Relaxed surfaces of ZnP2 (P41212)

Miller indices refer to the conventional cell with roughly a = 5.1 Å, c = 18.6 Å. A slab's termination, or an adsorbate's site, needn't be the most stable one. Unless it was free, the lattice is the bulk crystal's, which may come from another functional.

A (112) slab (64 P and 32 Zn atoms), relaxed in r2SCAN:
96
Lattice="7.1547 0 0 0 19.7726 0 0 0 26.0122" pbc="T T F"
P 7.053 13.723 6.837
P 3.658 13.736 7.03
P 3.574 3.9 7.3
P 0.377 19.704 7.339
P 7.074 3.875 7.436
P 5.39 5.004 7.53
Zn 1.724 14.901 7.532
P 6.723 9.939 7.561
P 1.884 7.316 7.858
Zn 2.529 0.35 7.986
P 5.439 14.532 8.015
Zn 4.528 10.189 8.163
Zn 0.704 11.904 8.187
Zn 5.337 16.798 8.212
Zn 6.448 1.761 8.302
P 3.112 12.026 8.301
P 4.028 2.063 8.388
Zn 1.758 5.027 8.41
P 0.165 8.286 8.811
P 0.009 18.126 8.761
P 3.469 18.055 8.806
P 3.572 8.176 8.946
P 1.724 16.766 8.896
Zn 5.481 6.826 9.036
Zn 5.406 13.946 10.337
P 3.578 12.454 10.398
P 3.492 2.532 10.502
P 7.135 2.483 10.524
P 1.748 3.83 10.529
P 0.093 12.458 10.473
P 4.021 18.53 10.92
P 3.151 8.617 11.038
Zn 1.728 15.722 11.043
Zn 6.41 18.673 10.975
Zn 0.766 8.765 11.08
P 5.445 5.891 11.275
P 1.83 13.408 11.361
Zn 5.323 3.563 11.611
Zn 4.326 10.56 11.634
Zn 2.834 0.616 11.729
P 6.72 10.694 11.696
P 0.445 0.758 11.767
P 3.557 16.774 12.114
P 3.692 6.801 12.188
P 5.314 15.418 12.181
P 7.053 16.722 12.164
P 0.049 6.826 12.25
Zn 1.861 5.293 12.36
Zn 1.861 12.716 13.652
P 7.053 1.287 13.849
P 5.314 2.591 13.831
P 0.049 11.183 13.762
P 3.692 11.208 13.825
P 3.557 1.235 13.898
P 0.445 17.251 14.246
P 6.72 7.315 14.316
Zn 2.834 17.392 14.283
Zn 4.326 7.449 14.378
Zn 5.323 14.446 14.401
P 1.83 4.601 14.651
P 5.445 12.118 14.738
Zn 0.766 9.244 14.932
Zn 1.728 2.287 14.969
P 3.151 9.392 14.974
Zn 6.41 19.109 15.037
P 4.021 19.251 15.092
P 0.093 5.551 15.539
P 1.748 14.179 15.484
P 3.492 15.477 15.51
P 7.135 15.526 15.488
P 3.578 5.555 15.615
Zn 5.406 4.063 15.675
Zn 5.481 11.183 16.976
P 1.724 1.243 17.116
P 3.572 9.833 17.066
P 0.165 9.723 17.201
P 3.469 19.727 17.206
P 0.009 19.655 17.251
Zn 1.758 12.982 17.602
P 4.028 15.946 17.625
P 3.112 5.983 17.712
Zn 6.448 16.247 17.71
Zn 5.337 1.211 17.8
Zn 0.704 6.105 17.825
Zn 4.528 7.819 17.849
P 5.439 3.477 17.997
Zn 2.529 17.659 18.027
P 1.884 10.693 18.154
Zn 1.724 3.108 18.48
P 6.723 8.07 18.451
P 5.39 13.005 18.482
P 7.074 14.133 18.576
P 3.574 14.109 18.712
P 0.377 18.077 18.673
P 3.658 4.273 18.982
P 7.053 4.285 19.175

A (001) slab (16 P and 8 Zn atoms), relaxed in r2SCAN:
24
Lattice="5.0591 0 0 0 5.0591 0 0 0 30.4969" pbc="T T F"
P 1.435 1.022 6.954
Zn 3.033 4.427 7.376
P 2.422 2.406 8.308
P 5.04 0.055 8.351
P 4.083 1.59 9.553
Zn 0.711 3.291 9.703
Zn 3.34 0.665 11.579
P 1.643 4.035 11.728
P 0.073 4.94 12.927
P 2.514 2.41 12.962
P 0.944 1.505 14.161
Zn 4.307 3.195 14.31
Zn 1.864 0.752 16.187
P 3.554 4.115 16.336
P 2.649 2.545 17.535
P 0.119 4.986 17.57
P 1.024 3.416 18.769
Zn 4.394 1.719 18.918
Zn 1.768 4.349 20.794
P 3.469 0.976 20.944
P 5.004 0.019 22.146
P 2.653 2.637 22.189
Zn 0.632 2.027 23.121
P 4.037 3.624 23.543

A (111) slab (48 P and 24 Zn atoms), relaxed in r2SCAN:
72
Lattice="7.1547 0 0 3.5774 18.7767 0 0 0 24.236" pbc="T T F"
P 3.233 12.505 7.333
P 1.94 9.142 7.425
P 3.596 5.578 7.46
P 5.378 6.757 7.535
P 7.093 5.675 7.646
Zn 8.062 12.418 7.697
P 7.331 10.285 8.042
P 0.39 1.559 8.092
P 3.484 10.372 8.336
Zn 1.84 6.94 8.377
Zn 5.447 8.996 8.423
Zn 2.521 2.13 8.697
Zn 6.549 3.596 8.755
P 4.061 3.899 8.797
P 3.566 14.111 8.821
P 7.192 14.25 8.942
Zn 5.324 15.66 8.978
Zn 8.949 17.604 9.446
P 8.976 15.292 9.602
P 3.467 0.135 9.837
P 7.153 0.26 9.821
P 5.281 17.651 10.198
Zn 7.835 10.874 10.286
P 3.056 10.889 10.413
P 1.772 6.002 10.657
Zn 4.32 12.827 10.66
P 6.667 12.898 10.652
P 3.498 4.688 10.81
P 5.402 8.162 10.8
P 7.16 4.679 10.855
Zn 5.32 5.937 11.635
P 3.656 9.159 11.619
P 7.154 9.179 11.721
P 4.007 1.05 11.819
Zn 6.422 1.242 11.867
Zn 8.985 15.288 12.038
Zn 1.83 7.765 12.198
Zn 2.845 3.035 12.369
P 7.584 3.226 12.417
P 7.154 13.874 12.515
P 3.656 13.894 12.617
Zn 5.32 17.116 12.601
P 5.402 14.891 13.436
P 3.498 18.365 13.426
P 7.16 18.374 13.381
Zn 4.32 10.226 13.576
P 6.667 10.155 13.584
P 8.927 17.052 13.579
P 3.056 12.164 13.823
P 5.281 5.403 14.038
Zn 7.835 12.18 13.95
P 3.576 4.017 14.415
P 7.044 4.141 14.399
P 1.822 7.762 14.634
Zn 1.795 5.45 14.79
Zn 5.324 7.393 15.258
P 7.192 8.803 15.294
P 0.483 0.378 15.439
P 3.566 8.942 15.415
Zn 2.971 0.681 15.481
Zn 6.098 2.147 15.539
Zn 5.447 14.058 15.813
P 3.484 12.681 15.9
Zn 8.995 16.113 15.86
P 3.967 2.718 16.144
P 7.331 12.768 16.194
Zn 8.062 10.635 16.539
P 7.093 17.379 16.59
P 5.378 16.297 16.701
P 9.094 13.912 16.811
P 3.596 17.476 16.777
P 3.233 10.548 16.903

A (101) slab (48 P and 24 Zn atoms), relaxed in r2SCAN:
72
Lattice="5.0591 0 0 0 19.1145 0 0 0 28.4125" pbc="T T F"
P 2.847 6.427 6.98
Zn 3.928 8.451 7.626
P 4.025 4.837 7.672
P 0.095 0.843 7.942
P 2.485 10.335 7.938
P 0.528 14.552 7.88
Zn 3.535 2.554 8.119
Zn 4.106 16.27 8.482
P 0.942 8.922 8.702
P 2.219 14.917 9.131
Zn 1.785 6.759 9.166
P 1.584 1.83 9.314
P 4.205 18.492 9.255
Zn 4.205 13.376 9.468
P 5.011 5.274 9.564
P 3.417 11.128 9.777
P 2.542 0.253 10.464
P 0.014 9.765 10.463
Zn 0.81 3.458 10.829
P 3.466 6.22 10.771
Zn 0.761 17.847 10.923
P 1.573 15.641 11.116
Zn 1.804 10.899 11.547
P 5.029 14.246 11.614
P 2.584 4.584 11.944
Zn 4.341 8.037 11.924
P 4.159 3.197 12.491
Zn 3.237 1.048 12.613
P 0.882 12.641 12.845
Zn 3.286 15.347 12.756
P 2.572 9.147 13.026
P 4.993 18.624 13.022
P 0.981 7.69 13.553
Zn 1.736 5.498 13.965
P 2.469 13.54 14.039
P 1.538 0.486 14.207
P 4.068 17.046 14.206
P 4.998 3.993 14.373
Zn 4.266 12.035 14.447
P 3.51 9.842 14.86
P 0.042 8.385 15.386
P 2.464 18.023 15.39
P 3.412 4.892 15.568
Zn 0.757 2.186 15.656
Zn 0.708 16.485 15.8
P 1.63 14.336 15.921
Zn 1.812 9.495 16.488
P 0.054 12.949 16.469
P 2.5 3.286 16.799
Zn 4.334 6.634 16.866
P 4.102 1.892 17.297
Zn 3.291 18.8 17.489
P 0.937 11.313 17.642
Zn 3.339 14.075 17.584
P 2.544 7.768 17.949
P 0.013 17.28 17.948
P 0.888 6.405 18.635
P 2.482 12.258 18.848
Zn 1.675 4.156 18.945
P 4.114 15.703 19.099
Zn 4.315 10.774 19.247
P 1.675 18.155 19.158
P 4.748 2.616 19.281
P 3.472 8.611 19.711
Zn 1.576 1.262 19.931
Zn 1.006 14.978 20.294
P 3.057 2.98 20.533
P 5.014 7.197 20.474
P 2.625 16.69 20.47
P 1.496 12.696 20.74
Zn 1.399 9.082 20.786
P 0.318 11.106 21.433

A (103) slab (48 P and 24 Zn atoms), relaxed in r2SCAN:
72
Lattice="5.0591 0 0 0 23.8772 0 0 0 25.4945" pbc="T T F"
P 4.913 2.177 6.723
Zn 1.547 3.533 7.629
P 5.049 19.119 7.646
Zn 0.692 0.304 7.718
P 1.042 5.813 7.706
P 2.799 7.167 7.767
P 4.002 17.274 8.137
Zn 1.722 9.065 8.238
P 3.536 2.455 8.402
Zn 3.447 20.598 8.449
P 5.044 12.635 8.762
P 4.174 22.814 8.833
P 2.658 0.482 8.918
P 1.405 14.052 9.251
P 1.503 19.569 9.267
Zn 0.595 16.228 9.429
P 0.76 10.684 9.469
P 0.206 5.704 9.706
P 2.458 17.665 9.714
P 3.589 7.168 9.832
Zn 4.409 3.558 10.287
Zn 3.197 13.089 10.363
Zn 4.211 9.292 10.574
P 2.457 10.886 10.812
P 5.055 22.758 10.875
Zn 1.798 0.431 11.134
Zn 1.902 6.243 11.26
Zn 0.808 20.564 11.256
P 1.041 2.573 11.693
P 2.675 4.07 11.827
P 4.999 15.965 11.779
Zn 3.226 17.576 11.933
P 4.125 14.049 12.295
P 3.487 23.104 12.34
P 4.148 19.614 12.643
P 2.583 21.119 12.735
P 0.053 9.29 12.759
P 1.618 10.795 12.852
P 0.958 7.305 13.154
P 1.596 16.36 13.199
Zn 0.697 12.833 13.561
P 0.145 2.462 13.668
P 2.47 14.444 13.716
P 3.571 3.959 13.801
Zn 4.431 0.289 14.235
Zn 3.337 9.845 14.239
Zn 4.328 6.101 14.36
P 2.526 7.651 14.619
P 4.986 19.523 14.683
Zn 1.681 21.117 14.921
Zn 0.667 17.32 15.131
Zn 1.88 2.974 15.208
P 1.06 23.241 15.662
P 2.736 0.828 15.789
P 4.987 12.744 15.78
P 3.29 19.725 16.026
Zn 3.125 14.181 16.065
P 4.033 10.841 16.228
P 3.935 16.357 16.244
P 0.129 6.05 16.577
P 1.645 7.595 16.661
P 2.515 17.774 16.732
Zn 0.918 9.811 17.046
P 1.007 4.077 17.092
Zn 4.251 21.344 17.257
P 1.473 13.135 17.358
P 0.269 23.242 17.727
P 3.572 0.719 17.789
Zn 3.221 6.228 17.776
P 2.519 11.29 17.849
Zn 4.076 2.999 17.865
P 2.383 4.355 18.771

A (104) slab (48 P and 24 Zn atoms), relaxed in r2SCAN:
72
Lattice="5.0591 0 0 0 27.3731 0 0 0 22.5508" pbc="T T F"
P 4.779 0.941 6.793
P 0.186 7.946 6.792
P 5.041 21.357 6.839
P 0.961 12.654 7.149
P 0.102 14.648 7.142
P 4.016 19.451 7.095
Zn 4.518 5.898 7.521
P 3.807 9.174 7.644
P 1.463 16.108 7.57
Zn 0.628 26.359 7.583
Zn 3.429 22.698 7.827
Zn 1.451 2.039 7.883
Zn 4.354 11.349 8.18
Zn 0.606 18.184 8.206
P 0.99 4.326 8.412
Zn 1.9 8.177 8.5
P 1.499 21.565 8.495
P 4.129 24.849 8.521
P 3.465 1.003 8.57
Zn 3.228 14.993 8.55
P 2.52 12.741 8.652
P 2.454 19.618 8.676
P 2.542 5.857 8.772
P 2.594 26.354 8.823
P 0.073 4.027 10.37
P 0.068 10.949 10.414
P 0.92 8.919 10.532
P 4.976 17.676 10.466
P 5.024 24.488 10.524
Zn 4.329 1.793 10.591
P 4.101 15.697 10.628
Zn 0.8 22.254 10.612
P 3.499 5.514 10.69
P 1.656 12.409 10.671
Zn 3.222 19.226 10.886
Zn 1.752 25.97 11.015
Zn 4.281 7.568 11.536
Zn 0.692 14.312 11.665
P 0.969 0.652 11.861
Zn 3.33 11.285 11.938
P 1.571 17.841 11.923
P 4.186 21.129 11.88
Zn 1.799 4.372 11.96
P 2.494 9.05 12.027
P 3.45 24.619 12.019
P 2.447 15.862 12.085
P 2.597 22.589 12.137
P 2.602 2.138 12.181
P 0.065 7.184 13.728
P 0.012 0.308 13.779
P 4.984 13.92 13.875
P 5.049 20.797 13.899
P 0.935 5.162 13.981
P 1.599 8.689 14.03
Zn 0.698 18.546 14.001
P 3.52 1.839 14.139
P 4.028 11.973 14.055
Zn 4.429 25.361 14.051
Zn 3.136 15.354 14.345
Zn 1.824 22.189 14.371
Zn 3.981 4.127 14.668
Zn 0.9 10.84 14.724
P 1.278 24.364 14.907
Zn 1.988 0.267 15.03
Zn 3.158 7.179 14.967
P 3.992 17.43 14.981
P 2.632 18.89 15.409
P 3.491 20.885 15.402
P 1.486 14.088 15.456
P 2.511 12.181 15.711
P 2.25 5.224 15.758
P 2.716 25.592 15.759

A (115) slab (64 P and 32 Zn atoms), relaxed in r2SCAN:
96
Lattice="7.1547 0 0 3.5774 25.6847 0 0 0 23.7291" pbc="T T F"
P 6.89 9.353 6.703
P 3.615 9.233 7.034
P 5.312 13.689 7.297
P 4.181 17.019 7.285
P 3.062 7.193 7.45
P 7.273 14.649 7.47
Zn 7.868 7.474 7.578
Zn 6.468 16.851 7.609
P 5.481 0.225 7.746
Zn 1.566 10.263 7.758
P 3.79 15.074 7.829
P 7.098 20.567 8.209
P 3.487 20.736 8.225
P 3.213 2.929 8.321
P 5.365 9.671 8.271
Zn 8.893 23.747 8.387
Zn 2.903 18.474 8.609
P 7.65 18.527 8.724
Zn 5.253 11.922 8.861
P 3.804 0.934 8.985
P 8.861 21.569 9.021
Zn 5.578 25.192 8.989
P 7.192 0.759 9.055
Zn 1.063 2.938 9.077
P 3.583 6.676 9.509
P 7.174 6.647 9.66
P 7.547 14.527 9.686
Zn 5.298 21.08 9.689
Zn 4.216 4.385 9.816
P 6.686 4.505 9.944
P 1.679 11.218 9.867
Zn 2.703 14.628 9.941
Zn 5.36 8.132 10.088
P 3.442 12.401 10.313
P 7.072 12.485 10.283
P 5.467 23.347 10.419
P 1.819 7.184 10.762
P 7.052 18.156 10.845
P 3.54 18.148 10.894
P 6.771 0.354 11.157
Zn 6.379 15.897 11.185
Zn 8.982 22.475 11.222
Zn 4.379 0.515 11.251
P 3.99 16.059 11.303
Zn 1.697 9.428 11.445
P 5.321 19.365 11.369
P 3.696 23.913 11.558
P 7.187 23.961 11.691
P 7.187 4.128 12.038
P 3.696 4.175 12.171
Zn 8.852 18.661 12.284
P 5.321 8.724 12.36
P 3.99 12.029 12.426
Zn 0.802 1.889 12.478
Zn 1.827 5.614 12.507
Zn 6.379 12.192 12.544
P 3.194 2.05 12.572
P 3.54 9.941 12.835
P 7.052 9.933 12.884
P 8.974 20.905 12.967
P 5.467 4.741 13.311
P 7.072 15.604 13.447
P 3.442 15.688 13.416
Zn 5.36 19.956 13.641
Zn 2.703 13.46 13.788
P 6.686 23.583 13.785
P 8.833 16.87 13.862
Zn 4.216 23.703 13.913
Zn 5.298 7.008 14.04
P 7.547 13.562 14.043
P 7.174 21.441 14.069
P 3.583 21.412 14.22
P 0.227 1.47 14.745
P 3.615 1.645 14.674
Zn 5.578 2.897 14.74
P 1.706 6.519 14.708
Zn 8.218 25.151 14.652
Zn 5.253 16.167 14.868
P 7.65 9.562 15.005
Zn 2.903 9.615 15.12
Zn 1.739 4.341 15.342
P 10.367 25.159 15.408
P 3.487 7.352 15.504
P 7.098 7.522 15.52
P 5.365 18.417 15.459
P 3.79 13.015 15.9
P 1.904 2.178 15.984
Zn 8.721 17.825 15.971
Zn 6.468 11.238 16.12
Zn 7.868 20.615 16.151
P 7.273 13.44 16.259
P 3.062 20.896 16.279
P 4.181 11.07 16.445
P 5.312 14.399 16.432
P 3.615 18.855 16.695
P 6.89 18.735 17.026

A (215) slab (96 P and 48 Zn atoms), relaxed in r2SCAN with the first 53 atoms held:
144
Lattice="11.3126 0 0 0 21.6273 0 0 0 26.2841" pbc="T T F"
P 3.454 4.488 11.189
Zn 8.928 11.555 11.248
P 8.95 15.375 11.238
Zn 0.971 13.805 11.328
P 6.415 19.521 11.544
Zn 8.079 3.178 11.632
Zn 10.454 17.179 11.601
Zn 2.65 19.389 11.616
Zn 4.647 1.047 11.746
P 2.183 10.2 11.687
P 2.913 17.056 11.688
P 7.92 21.13 11.805
P 10.349 3.704 12.201
P 6.888 5.152 12.201
P 0.373 9.124 12.223
Zn 4.138 9 12.308
P 1.071 15.977 12.289
P 8.4 6.696 12.427
Zn 0.858 6.829 12.357
P 6.919 1.314 12.468
P 5.489 14.719 12.53
P 5.656 10.803 12.599
P 2.131 12.216 12.612
P 0.08 0.042 12.755
P 10.242 5.671 13.117
Zn 4.403 12.739 13.176
P 4.425 16.558 13.167
Zn 7.759 14.989 13.256
Zn 5.929 18.362 13.529
Zn 9.437 20.573 13.545
P 1.89 20.705 13.473
Zn 3.554 4.362 13.56
P 8.97 11.384 13.616
P 9.7 18.239 13.616
P 3.395 0.686 13.734
Zn 0.122 2.231 13.675
P 5.824 4.887 14.13
P 2.363 6.336 14.13
Zn 10.925 10.183 14.236
P 7.16 10.307 14.151
P 7.858 17.16 14.217
Zn 7.646 8.013 14.286
P 2.394 2.498 14.396
P 3.875 7.88 14.356
P 1.131 11.986 14.527
P 8.918 13.4 14.54
P 0.964 15.903 14.458
P 6.867 1.225 14.683
P 5.717 6.855 15.046
Zn 11.191 13.922 15.104
P 11.212 17.742 15.095
Zn 3.234 16.172 15.184
P 8.677 0.261 15.401
P 2.212 18.085 6.957
P 11.281 7.738 7.774
P 0.646 14.585 7.759
P 3.94 17.295 7.817
P 5.536 18.644 8.131
Zn 2.477 20.02 8.134
Zn 5.817 0.969 8.198
P 4.496 2.905 8.193
Zn 10.473 11.634 8.183
Zn 0.643 16.841 8.221
P 8.075 1.341 8.266
P 9.989 13.799 8.382
P 3.693 8.422 8.501
P 6.071 4.348 8.557
P 9.638 6.822 8.628
P 3.25 12.306 8.58
P 4.677 20.597 8.591
P 9.117 19.297 8.71
Zn 2.023 6.956 8.826
P 0.06 9.686 8.81
Zn 9.691 4.591 8.917
P 7.849 3.242 9.195
Zn 2.404 10.238 9.294
P 2.144 14.034 9.271
P 6.697 9.051 9.614
P 10.813 18.382 9.639
Zn 3.651 15.79 9.714
P 7.494 15.825 9.693
Zn 7.296 18.156 9.723
Zn 9.075 21.421 9.726
Zn 5.186 12.547 9.777
P 1.05 19.923 9.935
Zn 1.425 1.91 10.182
P 3.643 2.542 10.238
P 0.136 3.886 10.267
P 4.909 7.979 10.287
Zn 5.387 5.694 10.414
Zn 8.599 7.927 10.415
P 5.677 14.799 10.362
P 0.048 0.109 10.535
P 1.596 5.465 10.526
P 10.021 13.547 10.583
P 10.223 9.633 10.658
P 6.676 10.975 10.674
P 4.611 20.503 10.821
Zn 4.958 0.047 15.377
Zn 7.175 3.469 15.476
Zn 10.265 5.481 15.513
P 4.411 12.574 15.519
Zn 1.433 19.505 15.483
P 5.22 19.379 15.575
P 10.136 1.909 15.653
P 1.224 6.15 16.052
P 9.151 7.489 16.069
P 2.636 11.431 16.054
Zn 6.38 11.472 16.136
P 10.733 8.993 16.219
P 3.351 18.331 16.189
Zn 3.077 9.114 16.298
P 7.741 17.14 16.408
P 9.219 3.659 16.536
P 7.948 13.175 16.481
P 4.318 14.56 16.5
P 2.327 2.392 16.626
Zn 6.618 15.12 16.554
Zn 0.481 0.952 16.969
Zn 2.691 4.694 17.003
Zn 8.462 20.291 17.034
P 4.232 1.481 17.168
P 1.159 8.005 17.173
Zn 10.041 17.422 17.214
P 6.626 18.898 17.162
Zn 6.14 6.705 17.487
P 11.146 13.875 17.497
Zn 9.67 10.55 17.615
P 0.607 20.385 17.559
Zn 1.922 12.903 17.741
P 5.768 2.932 17.787
P 4.857 4.772 17.779
P 4.763 8.582 17.866
P 6.246 9.977 17.948
P 8.357 7.146 18.107
P 9.355 12.795 18.133
Zn 2.179 16.176 18.45
P 3.304 18.214 18.361
P 10.118 19.505 18.361
P 3.571 14.295 18.516
P 11.206 15.808 18.455
Zn 3.404 21.512 18.526
P 8.073 9.235 18.739
P 2.064 19.855 19.158

A (113) slab (64 P and 32 Zn atoms), relaxed in r2SCAN with the first 36 atoms held:
96
Lattice="7.1547 0 0 3.5774 21.3294 0 0 0 25.9615" pbc="T T F"
P 8.886 18.449 10.812
P 3.483 19.721 11.008
P 7.122 19.784 10.972
Zn 2.833 2.063 11.182
P 0.439 2.194 11.255
Zn 5.306 4.98 11.603
P 5.423 7.326 11.6
P 3.139 10.078 11.706
P 3.61 13.97 11.726
Zn 7.899 10.206 11.784
P 7.249 13.971 11.799
Zn 5.426 15.494 11.861
Zn 1.849 6.601 12.547
P 3.672 8.124 12.609
Zn 4.322 11.888 12.624
P 7.187 8.124 12.682
P 6.716 12.016 12.702
P 9 14.769 12.808
Zn 8.883 17.115 12.805
P 4.016 19.9 13.153
Zn 6.41 20.032 13.226
P 3.545 2.31 13.436
P 7.06 2.373 13.401
P 5.309 3.645 13.596
P 5.309 16.649 13.903
P 7.06 17.921 14.099
P 3.545 17.984 14.064
Zn 6.41 0.263 14.274
P 4.016 0.394 14.347
Zn 1.729 3.18 14.694
P 1.846 5.526 14.691
P 6.716 8.278 14.797
P 7.187 12.17 14.818
Zn 4.322 8.406 14.876
P 3.672 12.171 14.89
Zn 9.003 13.694 14.953
P 0.584 2.148 7.055
P 3.569 5.926 7.309
Zn 2.861 2.119 7.441
P 7.064 5.959 7.485
P 5.358 7.039 7.692
P 5.356 20.271 7.841
P 7.292 21.297 7.804
P 0.227 0.378 8.042
Zn 6.44 3.774 8.086
P 4.063 3.977 8.158
P 1.897 9.243 8.379
P 7.074 15.802 8.476
Zn 1.779 6.912 8.589
P 3.756 15.734 8.554
P 6.746 11.918 8.699
Zn 8.972 16.913 9.105
Zn 4.523 12.065 9.206
Zn 7.878 13.812 9.447
Zn 5.464 8.563 9.503
P 7.323 10.007 9.476
P 3.579 9.952 9.581
P 3.142 13.885 9.586
P 5.447 16.529 9.725
Zn 5.315 18.862 9.748
P 3.984 0.353 9.996
Zn 6.306 0.491 10.209
P 3.5 4.148 10.308
P 7.137 4.121 10.359
P 1.762 5.437 10.514
Zn 5.411 4.858 15.611
P 7.264 6.332 15.726
Zn 7.91 10.063 15.738
P 3.586 6.342 15.792
P 3.149 10.212 15.8
P 5.429 13.031 15.869
Zn 5.26 15.407 15.99
P 7.614 18.066 16.258
Zn 10.039 18.238 16.384
P 3.483 0.551 16.511
P 7.174 0.459 16.55
P 1.732 1.824 16.644
P 8.884 15.085 16.835
Zn 6.153 19.712 16.951
Zn 5.341 1.712 17.282
P 3.491 16.157 17.35
P 7.084 16.23 17.29
P 3.97 19.951 17.585
Zn 5.547 11.57 17.698
P 5.426 3.926 17.822
P 3.113 6.486 17.929
P 3.589 10.334 17.933
Zn 8.895 13.131 17.998
Zn 7.819 6.641 18.054
P 7.353 10.181 18.056
Zn 1.706 3.497 18.244
Zn 4.638 8.19 18.421
P 3.641 4.578 18.907
P 7.04 4.567 19.093
P 1.885 11.158 19.087
P 6.777 8.412 19.189

A (113) slab (64 P and 32 Zn atoms), relaxed in r2SCAN with the first 36 atoms held:
96
Lattice="7.1547 0 0 3.5774 21.3294 0 0 0 25.9615" pbc="T T F"
P 8.886 18.449 10.812
P 3.483 19.721 11.008
P 7.122 19.784 10.972
Zn 2.833 2.063 11.182
P 0.439 2.194 11.255
Zn 5.306 4.98 11.603
P 5.423 7.326 11.6
P 3.139 10.078 11.706
P 3.61 13.97 11.726
Zn 7.899 10.206 11.784
P 7.249 13.971 11.799
Zn 5.426 15.494 11.861
Zn 1.849 6.601 12.547
P 3.672 8.124 12.609
Zn 4.322 11.888 12.624
P 7.187 8.124 12.682
P 6.716 12.016 12.702
P 9 14.769 12.808
Zn 8.883 17.115 12.805
P 4.016 19.9 13.153
Zn 6.41 20.032 13.226
P 3.545 2.31 13.436
P 7.06 2.373 13.401
P 5.309 3.645 13.596
P 5.309 16.649 13.903
P 7.06 17.921 14.099
P 3.545 17.984 14.064
Zn 6.41 0.263 14.274
P 4.016 0.394 14.347
Zn 1.729 3.18 14.694
P 1.846 5.526 14.691
P 6.716 8.278 14.797
P 7.187 12.17 14.818
Zn 4.322 8.406 14.876
P 3.672 12.171 14.89
Zn 9.003 13.694 14.953
P 0.583 2.149 7.052
P 3.571 5.937 7.317
Zn 2.859 2.123 7.443
P 7.066 5.961 7.475
P 5.364 7.044 7.701
P 5.355 20.275 7.848
P 7.292 21.3 7.802
P 0.224 0.378 8.04
Zn 6.439 3.777 8.083
P 4.06 3.983 8.156
P 1.884 9.254 8.385
P 7.06 15.77 8.478
Zn 1.775 6.916 8.59
P 6.729 11.904 8.567
P 3.724 15.731 8.55
Zn 8.949 16.876 9.143
Zn 4.524 12.065 9.153
Zn 5.472 8.577 9.505
P 7.315 10.044 9.484
Zn 7.864 13.749 9.455
P 3.574 9.95 9.58
P 3.134 13.879 9.583
P 5.436 16.511 9.697
Zn 5.314 18.857 9.753
P 3.983 0.352 9.994
Zn 6.305 0.492 10.211
P 3.5 4.149 10.307
P 7.136 4.121 10.359
P 1.761 5.436 10.516
Zn 5.408 4.85 15.623
P 7.26 6.331 15.722
Zn 7.908 10.068 15.73
P 3.583 6.34 15.798
P 3.149 10.214 15.801
P 5.429 13.03 15.87
Zn 5.261 15.406 15.988
P 7.617 18.064 16.258
Zn 10.042 18.238 16.386
P 7.17 0.453 16.546
P 3.482 0.55 16.51
P 1.73 1.82 16.641
P 8.881 15.075 16.844
Zn 6.154 19.709 16.95
Zn 5.345 1.705 17.292
P 3.49 16.154 17.342
P 7.082 16.23 17.29
P 3.973 19.948 17.59
Zn 5.537 11.574 17.699
P 5.431 3.917 17.834
P 3.106 6.462 17.935
P 3.579 10.336 17.937
P 7.338 10.18 18.048
Zn 8.876 13.129 18.015
Zn 7.818 6.603 18.058
Zn 1.722 3.481 18.248
Zn 4.6 8.19 18.415
P 3.647 4.566 18.925
P 7.055 4.55 19.096
P 6.756 8.395 19.142
P 9.022 11.146 19.092

A (105) slab (64 P and 32 Zn atoms), relaxed in r2SCAN with the first 37 atoms held:
96
Lattice="5.0591 0 0 0 31.2992 0 0 0 26.6583" pbc="T T F"
Zn 1.749 5.438 11.42
Zn 4.363 8.655 11.397
P 0.09 10.898 11.43
P 2.44 26.57 11.46
P 1.534 28.545 11.502
P 4.145 0.506 11.819
P 3.525 12.329 11.915
P 0.914 15.72 12.136
P 0.044 17.76 12.178
P 2.574 1.943 12.254
P 3.444 3.983 12.295
P 0.995 7.374 12.516
P 1.615 19.196 12.612
P 4.064 22.457 12.929
P 2.619 8.804 13.001
Zn 1.834 11.047 13.035
Zn 4.278 14.265 13.011
P 4.969 24.432 12.972
P 2.485 15.693 13.638
Zn 3.225 25.914 13.605
Zn 3.31 17.918 13.729
Zn 0.781 28.995 13.681
Zn 0.696 20.999 13.806
P 5.015 31.219 13.773
Zn 1.749 1.349 14.4
Zn 4.363 4.567 14.376
P 0.09 6.809 14.409
P 2.44 22.481 14.439
P 1.534 24.456 14.482
P 4.145 27.716 14.798
P 3.525 8.24 14.895
P 0.914 11.631 15.116
P 0.044 13.671 15.157
P 2.574 29.153 15.233
P 3.444 31.193 15.274
P 0.995 3.285 15.496
P 1.615 15.108 15.592
P 5.036 1.317 6.784
P 3.984 30.697 6.768
P 4.793 8.234 7.52
Zn 3.422 2.533 7.923
Zn 0.639 6.199 8.074
Zn 0.481 29.568 8.081
P 0.2 15.182 8.3
P 1.485 1.338 8.485
P 2.494 30.708 8.451
Zn 1.468 9.187 8.731
P 4.138 4.589 8.838
Zn 4.547 13.063 8.808
P 0.937 19.831 9.132
P 2.609 6.056 9.298
P 3.485 8.093 9.297
P 3.809 16.3 9.278
P 0.074 21.813 9.349
P 1.016 11.403 9.521
P 3.948 26.544 9.818
P 1.435 23.217 9.939
P 2.57 12.884 10.044
Zn 1.911 15.204 10.039
Zn 4.328 18.421 10.004
P 4.931 28.462 10.031
P 2.49 19.743 10.642
Zn 3.21 30 10.61
Zn 0.79 1.761 10.681
P 5.018 3.999 10.798
Zn 3.196 21.992 10.786
Zn 0.589 25.218 10.801
P 4.029 18.382 15.91
P 2.619 4.734 15.983
Zn 1.809 6.983 16.032
Zn 4.281 10.156 16.007
P 4.986 20.338 15.961
Zn 3.195 13.621 16.4
Zn 0.899 17.191 16.473
Zn 3.137 21.701 16.614
Zn 0.671 24.925 16.628
P 2.423 11.489 16.688
P 5.023 27.172 16.767
Zn 4.451 0.409 17.355
P 0.031 2.741 17.366
Zn 1.806 28.49 17.403
P 3.971 23.701 17.478
P 2.522 18.4 17.595
P 1.483 20.315 17.561
P 3.539 4.225 17.895
P 0.917 7.538 18.117
P 0.062 9.594 18.142
P 2.61 25.104 18.065
P 1.285 30.608 18.144
P 3.473 27.083 18.282
Zn 2.006 2.576 18.597
Zn 3.969 6.453 18.687
P 1.475 11.152 18.669
P 2.729 0.449 19.082
Zn 3.074 9.494 19.28
P 2.237 7.42 19.874
